Relaxed structures: Ir(111) on SrF2(111) (fluorite structure)

The metal film is strained to fit the substrate, and the learned potential PET-MAD placed it. DFT then relaxed the substrate's upper half and the film's two nearest planes, with the rest of the film rigid.

The substrate's slab alone (24 F and 12 Sr atoms), relaxed in r2SCAN+rVV10:
36
Lattice="8.1506 0 0 4.0753 7.0586 0 0 0 28.4738" pbc="T T F"
F 4.082 2.352 5.5
F 8.157 2.352 5.5
F 6.12 5.881 5.5
F 10.195 5.881 5.5
Sr 2.042 1.176 6.324
Sr 6.117 1.176 6.324
Sr 4.08 4.706 6.324
Sr 8.155 4.706 6.324
F 0.005 0.001 7.173
F 4.081 0.001 7.173
F 2.043 3.53 7.173
F 6.118 3.53 7.173
F 2.039 1.176 8.812
F 6.115 1.176 8.812
F 4.077 4.705 8.812
F 8.152 4.705 8.812
Sr 0 0 9.662
Sr 4.075 0 9.662
Sr 2.038 3.529 9.662
Sr 6.113 3.529 9.662
F 4.076 2.353 10.514
F 8.152 2.353 10.514
F 6.114 5.882 10.514
F 10.189 5.882 10.514
F 2.039 3.525 12.153
F 6.114 3.525 12.153
F 4.077 7.055 12.153
F 8.152 7.055 12.153
Sr 4.075 2.35 13.002
Sr 8.15 2.35 13.002
Sr 6.112 5.88 13.002
Sr 10.188 5.88 13.002
F 2.038 1.174 13.824
F 6.113 1.174 13.824
F 4.075 4.703 13.824
F 8.151 4.703 13.824

The strained film alone (36 Ir atoms), relaxed in r2SCAN+rVV10:
36
Lattice="8.1506 0 0 4.0753 7.0586 0 0 0 28.4738" pbc="T T F"
Ir 1.315 0.646 16.107
Ir 4.032 0.646 16.107
Ir 6.749 0.646 16.107
Ir 2.674 2.999 16.107
Ir 5.391 2.999 16.107
Ir 8.108 2.999 16.107
Ir 4.032 5.351 16.107
Ir 6.749 5.351 16.107
Ir 9.466 5.351 16.107
Ir 2.672 1.431 18.282
Ir 5.389 1.431 18.282
Ir 8.106 1.431 18.282
Ir 4.031 3.784 18.282
Ir 6.747 3.784 18.282
Ir 9.464 3.784 18.282
Ir 5.389 6.136 18.282
Ir 8.106 6.136 18.282
Ir 10.823 6.136 18.282
Ir 1.311 2.215 20.458
Ir 4.028 2.215 20.458
Ir 6.745 2.215 20.458
Ir 2.67 4.568 20.458
Ir 5.387 4.568 20.458
Ir 8.103 4.568 20.458
Ir 4.028 6.921 20.458
Ir 6.745 6.921 20.458
Ir 9.462 6.921 20.458
Ir 1.311 0.647 22.671
Ir 4.028 0.647 22.671
Ir 6.745 0.647 22.671
Ir 2.67 3 22.671
Ir 5.387 3 22.671
Ir 8.103 3 22.671
Ir 4.028 5.353 22.671
Ir 6.745 5.353 22.671
Ir 9.462 5.353 22.671
